Relaxed structures from a DFT study of the reaction SiH2Cl* + H* → SiH2* + HCl(g) (elimination from an adsorbed fragment; the group's Cl leaves with the other site's H, and its Si atom bonds to that site) at two neighbouring rebonded atoms at a step's foot (Si-SiH2Cl and Si-H) on otherwise H-covered Si(001)-2×1 with rebonded SB steps

They can include metastable forms and reference structures, such as a clean host or a free molecule. Learned potentials proposed many of the starting structures, and made any amorphous part.

A slab (ClH93Si205), relaxed in r2SCAN+rVV10 with the first 128 atoms held:
299
Lattice="15.3748 0 0 0 30.7495 0 0 0 25" pbc="T T F"
H 1.922 0.789 6
H 5.766 0.789 6
H 9.609 0.789 6
H 13.453 0.789 6
H 1.922 3.055 6
H 5.766 3.055 6
H 9.609 3.055 6
H 13.453 3.055 6
H 1.922 4.633 6
H 5.766 4.633 6
H 9.609 4.633 6
H 13.453 4.633 6
H 1.922 6.899 6
H 5.766 6.899 6
H 9.609 6.899 6
H 13.453 6.899 6
H 1.922 8.476 6
H 5.766 8.476 6
H 9.609 8.476 6
H 13.453 8.476 6
H 1.922 10.742 6
H 5.766 10.742 6
H 9.609 10.742 6
H 13.453 10.742 6
H 1.922 12.32 6
H 5.766 12.32 6
H 9.609 12.32 6
H 13.453 12.32 6
H 1.922 14.586 6
H 5.766 14.586 6
H 9.609 14.586 6
H 13.453 14.586 6
H 1.922 16.164 6
H 5.766 16.164 6
H 9.609 16.164 6
H 13.453 16.164 6
H 1.922 18.43 6
H 5.766 18.43 6
H 9.609 18.43 6
H 13.453 18.43 6
H 1.922 20.007 6
H 5.766 20.007 6
H 9.609 20.007 6
H 13.453 20.007 6
H 1.922 22.273 6
H 5.766 22.273 6
H 9.609 22.273 6
H 13.453 22.273 6
H 1.922 23.851 6
H 5.766 23.851 6
H 9.609 23.851 6
H 13.453 23.851 6
H 1.922 26.117 6
H 5.766 26.117 6
H 9.609 26.117 6
H 13.453 26.117 6
H 1.922 27.695 6
H 5.766 27.695 6
H 9.609 27.695 6
H 13.453 27.695 6
H 1.922 29.961 6
H 5.766 29.961 6
H 9.609 29.961 6
H 13.453 29.961 6
Si 1.922 1.922 6.968
Si 5.766 1.922 6.968
Si 9.609 1.922 6.968
Si 13.453 1.922 6.968
Si 1.922 5.766 6.968
Si 5.766 5.766 6.968
Si 9.609 5.766 6.968
Si 13.453 5.766 6.968
Si 1.922 9.609 6.968
Si 5.766 9.609 6.968
Si 9.609 9.609 6.968
Si 13.453 9.609 6.968
Si 1.922 13.453 6.968
Si 5.766 13.453 6.968
Si 9.609 13.453 6.968
Si 13.453 13.453 6.968
Si 1.922 17.297 6.968
Si 5.766 17.297 6.968
Si 9.609 17.297 6.968
Si 13.453 17.297 6.968
Si 1.922 21.14 6.968
Si 5.766 21.14 6.968
Si 9.609 21.14 6.968
Si 13.453 21.14 6.968
Si 1.922 24.984 6.968
Si 5.766 24.984 6.968
Si 9.609 24.984 6.968
Si 13.453 24.984 6.968
Si 1.922 28.828 6.968
Si 5.766 28.828 6.968
Si 9.609 28.828 6.968
Si 13.453 28.828 6.968
Si 0 1.922 8.327
Si 3.844 1.922 8.327
Si 7.687 1.922 8.327
Si 11.531 1.922 8.327
Si 0 5.766 8.327
Si 3.844 5.766 8.327
Si 7.687 5.766 8.327
Si 11.531 5.766 8.327
Si 0 9.609 8.327
Si 3.844 9.609 8.327
Si 7.687 9.609 8.327
Si 11.531 9.609 8.327
Si 0 13.453 8.327
Si 3.844 13.453 8.327
Si 7.687 13.453 8.327
Si 11.531 13.453 8.327
Si 0 17.297 8.327
Si 3.844 17.297 8.327
Si 7.687 17.297 8.327
Si 11.531 17.297 8.327
Si 0 21.14 8.327
Si 3.844 21.14 8.327
Si 7.687 21.14 8.327
Si 11.531 21.14 8.327
Si 0 24.984 8.327
Si 3.844 24.984 8.327
Si 7.687 24.984 8.327
Si 11.531 24.984 8.327
Si 0 28.828 8.327
Si 3.844 28.828 8.327
Si 7.687 28.828 8.327
Si 11.531 28.828 8.327
Si 0 3.844 9.63
Si 3.844 3.844 9.63
Si 7.687 3.844 9.63
Si 11.531 3.844 9.63
Si 3.86 11.527 9.614
Si 7.667 11.526 9.617
Si 11.551 11.526 9.615
Si 15.355 11.527 9.615
Si 3.863 26.911 9.616
Si 7.668 26.911 9.616
Si 11.551 26.911 9.616
Si 15.355 26.911 9.616
Si 3.867 15.381 9.668
Si 7.662 15.38 9.669
Si 11.558 15.381 9.667
Si 15.351 15.38 9.669
Si 3.877 19.218 9.711
Si 7.655 19.218 9.711
Si 11.564 19.218 9.711
Si 15.342 19.218 9.711
Si 3.869 23.056 9.669
Si 7.663 23.056 9.669
Si 11.556 23.056 9.669
Si 15.35 23.056 9.669
Si 3.845 7.718 9.795
Si 7.685 7.718 9.794
Si 11.534 7.718 9.794
Si 15.373 7.717 9.794
Si 3.846 30.719 9.795
Si 7.685 30.719 9.795
Si 11.533 30.719 9.795
Si 15.373 30.719 9.795
Si 1.922 3.844 10.944
Si 5.766 3.844 10.945
Si 9.609 3.843 10.944
Si 13.453 3.844 10.944
Si 1.92 11.499 10.868
Si 9.61 11.496 10.87
Si 9.612 15.384 10.949
Si 1.922 26.94 10.869
Si 9.609 26.94 10.869
Si 5.761 11.583 10.956
Si 13.453 11.581 10.957
Si 1.922 15.379 10.954
Si 1.922 19.217 11.007
Si 9.609 19.218 11.006
Si 1.922 23.056 10.953
Si 9.609 23.056 10.953
Si 5.766 26.857 10.958
Si 13.453 26.857 10.958
Si 5.763 15.429 11.072
Si 13.454 15.428 11.073
Si 5.766 23.009 11.073
Si 13.453 23.009 11.073
Si 1.921 7.758 11.233
Si 5.766 7.777 11.246
Si 9.61 7.755 11.234
Si 13.454 7.777 11.245
Si 5.765 19.218 11.174
Si 13.453 19.218 11.174
Si 1.922 30.679 11.234
Si 5.766 30.659 11.245
Si 9.609 30.679 11.234
Si 13.453 30.659 11.245
Si 1.925 13.393 12.164
Si 9.616 13.397 12.155
Si 1.922 25.043 12.161
Si 9.609 25.043 12.161
Si 5.757 13.472 12.337
Si 13.454 13.47 12.339
Si 1.923 17.268 12.305
Si 9.609 17.269 12.304
Si 1.922 21.167 12.304
Si 9.609 21.168 12.304
Si 5.766 24.966 12.338
Si 13.453 24.966 12.338
Si 1.922 2.01 12.428
Si 5.765 2.004 12.427
Si 9.609 2.009 12.429
Si 13.453 2.003 12.426
Si 1.922 5.678 12.428
Si 5.765 5.684 12.428
Si 9.609 5.676 12.429
Si 13.453 5.684 12.426
Si 1.923 9.849 12.521
Si 9.617 9.844 12.527
Si 1.922 28.588 12.525
Si 9.609 28.588 12.525
Si 5.758 9.882 12.556
Si 13.456 9.88 12.558
Si 5.765 17.272 12.557
Si 13.453 17.272 12.557
Si 5.766 21.164 12.556
Si 13.453 21.164 12.556
Si 5.766 28.557 12.56
Si 13.453 28.557 12.559
Si 7.751 13.149 13.549
Si -0.001 2.638 13.642
Si 3.845 2.639 13.642
Si 7.686 2.638 13.642
Si 11.533 2.638 13.641
Si -0.001 5.049 13.642
Si 3.845 5.05 13.642
Si 7.686 5.049 13.642
Si 11.534 5.048 13.642
Si 0.064 13.133 13.568
Si 3.781 13.129 13.577
Si 11.469 13.136 13.568
Si 0.062 25.303 13.567
Si 3.781 25.303 13.567
Si 7.75 25.303 13.567
Si 11.469 25.303 13.567
Si 0.026 10.634 13.735
Si 3.814 10.63 13.743
Si 11.513 10.636 13.738
Si 7.713 10.65 13.718
Si 0.024 27.801 13.737
Si 3.82 27.801 13.737
Si 7.711 27.801 13.737
Si 11.507 27.801 13.737
Si 0.116 17.179 13.805
Si 3.728 17.178 13.806
Si 7.803 17.18 13.804
Si 11.415 17.18 13.804
Si 0.116 21.255 13.804
Si 3.728 21.255 13.804
Si 7.803 21.256 13.804
Si 11.416 21.256 13.804
Si 0.712 15.066 14.903
Si 3.134 15.065 14.906
Si 8.396 15.066 14.902
Si 10.816 15.068 14.903
Si 0.712 23.369 14.9
Si 3.132 23.369 14.9
Si 8.399 23.369 14.9
Si 10.82 23.369 14.901
H -0.001 2.112 15.039
H 3.845 2.112 15.039
H 7.687 2.112 15.04
H 11.532 2.112 15.039
H -0.001 5.576 15.039
H 3.844 5.576 15.04
H 7.687 5.575 15.04
H 11.532 5.575 15.039
Si 0.715 19.218 14.981
Si 3.13 19.217 14.981
Si 8.402 19.218 14.98
Si 10.816 19.218 14.981
H 0.042 10.141 15.144
H 3.781 10.122 15.144
H 11.503 10.143 15.147
H 0.04 28.293 15.146
H 3.804 28.293 15.146
H 7.727 28.293 15.146
H 11.492 28.293 15.146
Si 7.629 10.12 15.986
H 7.167 8.74 16.278
H 0.225 15.067 16.315
H 3.618 15.067 16.319
H 7.906 15.058 16.313
H 11.303 15.066 16.315
H 0.227 23.369 16.314
H 3.616 23.369 16.314
H 7.915 23.369 16.314
H 11.304 23.369 16.314
H 0.221 19.218 16.391
H 3.622 19.219 16.391
H 7.908 19.218 16.39
H 11.309 19.219 16.391
H 8.925 10.35 16.67
Cl 6.253 11.424 16.83

A slab (H92Si205), relaxed in r2SCAN+rVV10 with the first 128 atoms held:
297
Lattice="15.3748 0 0 0 30.7495 0 0 0 25" pbc="T T F"
H 1.922 0.789 6
H 5.766 0.789 6
H 9.609 0.789 6
H 13.453 0.789 6
H 1.922 3.055 6
H 5.766 3.055 6
H 9.609 3.055 6
H 13.453 3.055 6
H 1.922 4.633 6
H 5.766 4.633 6
H 9.609 4.633 6
H 13.453 4.633 6
H 1.922 6.899 6
H 5.766 6.899 6
H 9.609 6.899 6
H 13.453 6.899 6
H 1.922 8.476 6
H 5.766 8.476 6
H 9.609 8.476 6
H 13.453 8.476 6
H 1.922 10.742 6
H 5.766 10.742 6
H 9.609 10.742 6
H 13.453 10.742 6
H 1.922 12.32 6
H 5.766 12.32 6
H 9.609 12.32 6
H 13.453 12.32 6
H 1.922 14.586 6
H 5.766 14.586 6
H 9.609 14.586 6
H 13.453 14.586 6
H 1.922 16.164 6
H 5.766 16.164 6
H 9.609 16.164 6
H 13.453 16.164 6
H 1.922 18.43 6
H 5.766 18.43 6
H 9.609 18.43 6
H 13.453 18.43 6
H 1.922 20.007 6
H 5.766 20.007 6
H 9.609 20.007 6
H 13.453 20.007 6
H 1.922 22.273 6
H 5.766 22.273 6
H 9.609 22.273 6
H 13.453 22.273 6
H 1.922 23.851 6
H 5.766 23.851 6
H 9.609 23.851 6
H 13.453 23.851 6
H 1.922 26.117 6
H 5.766 26.117 6
H 9.609 26.117 6
H 13.453 26.117 6
H 1.922 27.695 6
H 5.766 27.695 6
H 9.609 27.695 6
H 13.453 27.695 6
H 1.922 29.961 6
H 5.766 29.961 6
H 9.609 29.961 6
H 13.453 29.961 6
Si 1.922 1.922 6.968
Si 5.766 1.922 6.968
Si 9.609 1.922 6.968
Si 13.453 1.922 6.968
Si 1.922 5.766 6.968
Si 5.766 5.766 6.968
Si 9.609 5.766 6.968
Si 13.453 5.766 6.968
Si 1.922 9.609 6.968
Si 5.766 9.609 6.968
Si 9.609 9.609 6.968
Si 13.453 9.609 6.968
Si 1.922 13.453 6.968
Si 5.766 13.453 6.968
Si 9.609 13.453 6.968
Si 13.453 13.453 6.968
Si 1.922 17.297 6.968
Si 5.766 17.297 6.968
Si 9.609 17.297 6.968
Si 13.453 17.297 6.968
Si 1.922 21.14 6.968
Si 5.766 21.14 6.968
Si 9.609 21.14 6.968
Si 13.453 21.14 6.968
Si 1.922 24.984 6.968
Si 5.766 24.984 6.968
Si 9.609 24.984 6.968
Si 13.453 24.984 6.968
Si 1.922 28.828 6.968
Si 5.766 28.828 6.968
Si 9.609 28.828 6.968
Si 13.453 28.828 6.968
Si 0 1.922 8.327
Si 3.844 1.922 8.327
Si 7.687 1.922 8.327
Si 11.531 1.922 8.327
Si 0 5.766 8.327
Si 3.844 5.766 8.327
Si 7.687 5.766 8.327
Si 11.531 5.766 8.327
Si 0 9.609 8.327
Si 3.844 9.609 8.327
Si 7.687 9.609 8.327
Si 11.531 9.609 8.327
Si 0 13.453 8.327
Si 3.844 13.453 8.327
Si 7.687 13.453 8.327
Si 11.531 13.453 8.327
Si 0 17.297 8.327
Si 3.844 17.297 8.327
Si 7.687 17.297 8.327
Si 11.531 17.297 8.327
Si 0 21.14 8.327
Si 3.844 21.14 8.327
Si 7.687 21.14 8.327
Si 11.531 21.14 8.327
Si 0 24.984 8.327
Si 3.844 24.984 8.327
Si 7.687 24.984 8.327
Si 11.531 24.984 8.327
Si 0 28.828 8.327
Si 3.844 28.828 8.327
Si 7.687 28.828 8.327
Si 11.531 28.828 8.327
Si 0 3.844 9.63
Si 3.843 3.844 9.63
Si 7.688 3.844 9.63
Si 11.53 3.844 9.63
Si 3.878 11.518 9.639
Si 7.632 11.534 9.592
Si 11.587 11.534 9.592
Si 15.341 11.518 9.639
Si 3.863 26.91 9.616
Si 7.668 26.911 9.616
Si 11.551 26.911 9.616
Si 15.355 26.91 9.616
Si 3.869 15.378 9.672
Si 7.659 15.382 9.666
Si 11.56 15.382 9.666
Si 15.35 15.378 9.672
Si 3.876 19.218 9.71
Si 7.655 19.219 9.711
Si 11.564 19.219 9.711
Si 15.342 19.218 9.71
Si 3.869 23.056 9.669
Si 7.663 23.057 9.669
Si 11.556 23.057 9.669
Si 15.35 23.056 9.669
Si 3.852 7.724 9.806
Si 7.673 7.711 9.782
Si 11.546 7.711 9.782
Si 15.367 7.724 9.806
Si 3.846 30.719 9.795
Si 7.686 30.719 9.794
Si 11.533 30.719 9.795
Si 15.373 30.719 9.795
Si 9.609 11.585 10.739
Si 1.922 3.843 10.945
Si 5.766 3.841 10.944
Si 13.453 3.841 10.944
Si 9.609 3.85 10.947
Si 1.922 11.491 10.876
Si 9.609 15.412 10.937
Si 1.922 26.939 10.869
Si 9.609 26.942 10.869
Si 5.786 11.545 11.016
Si 13.433 11.545 11.016
Si 1.922 15.373 10.958
Si 1.922 19.216 11.007
Si 9.609 19.228 11.006
Si 1.922 23.055 10.953
Si 9.609 23.06 10.953
Si 5.766 26.856 10.958
Si 13.453 26.856 10.958
Si 5.767 15.416 11.079
Si 13.451 15.416 11.079
Si 5.765 23.008 11.073
Si 13.453 23.008 11.073
Si 9.609 7.741 11.171
Si 1.922 7.759 11.24
Si 5.765 19.215 11.173
Si 13.453 19.215 11.173
Si 1.922 30.678 11.234
Si 5.766 30.659 11.245
Si 9.609 30.681 11.234
Si 13.452 30.659 11.246
Si 5.778 7.781 11.272
Si 13.441 7.781 11.272
Si 9.609 13.421 12.116
Si 1.922 13.386 12.172
Si 1.922 25.042 12.161
Si 9.609 25.046 12.161
Si 9.609 9.892 12.264
Si 1.922 17.265 12.305
Si 9.609 17.283 12.304
Si 1.922 21.166 12.304
Si 9.609 21.174 12.305
Si 5.766 24.966 12.338
Si 13.453 24.966 12.338
Si 1.922 2.008 12.428
Si 5.767 2.003 12.427
Si 9.609 2.013 12.428
Si 13.452 2.003 12.428
Si 1.922 5.676 12.43
Si 5.766 5.678 12.428
Si 9.609 5.691 12.428
Si 13.452 5.678 12.428
Si 5.771 13.459 12.357
Si 13.447 13.459 12.357
Si 1.922 9.847 12.536
Si 1.922 28.587 12.525
Si 9.609 28.59 12.526
Si 5.765 17.268 12.555
Si 13.454 17.268 12.555
Si 5.765 21.162 12.555
Si 13.453 21.162 12.555
Si 5.765 28.557 12.559
Si 13.453 28.557 12.559
Si 5.829 9.857 12.672
Si 13.39 9.857 12.672
Si 7.782 13.133 13.548
Si 11.437 13.133 13.548
Si -0.002 2.636 13.642
Si 3.845 2.636 13.642
Si 7.688 2.641 13.642
Si 11.531 2.641 13.642
Si 3.845 5.047 13.643
Si 15.373 5.047 13.643
Si 7.688 5.053 13.642
Si 11.53 5.052 13.642
Si 0.061 13.128 13.582
Si 3.783 13.128 13.582
Si 0.062 25.302 13.567
Si 3.781 25.302 13.567
Si 7.75 25.304 13.567
Si 11.469 25.303 13.567
Si 7.903 10.641 13.748
Si 11.315 10.641 13.748
Si 0.024 27.801 13.736
Si 3.82 27.801 13.736
Si 7.711 27.802 13.737
Si 11.507 27.802 13.737
Si 0.02 10.627 13.77
Si 3.824 10.627 13.77
Si 0.116 17.179 13.805
Si 3.728 17.179 13.805
Si 7.802 17.181 13.802
Si 11.416 17.181 13.802
Si 0.116 21.255 13.803
Si 3.728 21.255 13.803
Si 7.802 21.256 13.804
Si 11.416 21.256 13.804
Si 0.712 15.068 14.907
Si 3.132 15.068 14.907
Si 8.403 15.065 14.89
Si 10.815 15.065 14.89
Si 0.712 23.369 14.9
Si 3.132 23.368 14.9
Si 8.399 23.37 14.901
Si 10.82 23.37 14.901
H -0.001 2.109 15.04
H 3.845 2.109 15.039
H 7.689 2.115 15.04
H 11.529 2.115 15.04
H -0.001 5.573 15.041
H 3.845 5.573 15.041
H 7.688 5.579 15.04
H 11.53 5.578 15.04
Si 0.715 19.217 14.98
Si 3.129 19.217 14.98
Si 8.402 19.218 14.98
Si 10.817 19.218 14.98
H 0.039 28.292 15.146
H 3.804 28.293 15.146
H 7.726 28.294 15.146
H 11.492 28.294 15.146
H 0.087 10.155 15.185
H 3.757 10.154 15.185
H 9.609 8.448 15.312
Si 9.609 9.942 15.297
H 0.228 15.074 16.32
H 3.616 15.073 16.32
H 7.908 15.051 16.299
H 11.311 15.051 16.299
H 0.227 23.368 16.313
H 3.616 23.368 16.313
H 7.915 23.371 16.314
H 11.303 23.371 16.314
H 0.222 19.218 16.39
H 3.622 19.217 16.39
H 7.909 19.219 16.391
H 11.309 19.219 16.391
H 9.609 10.417 16.712
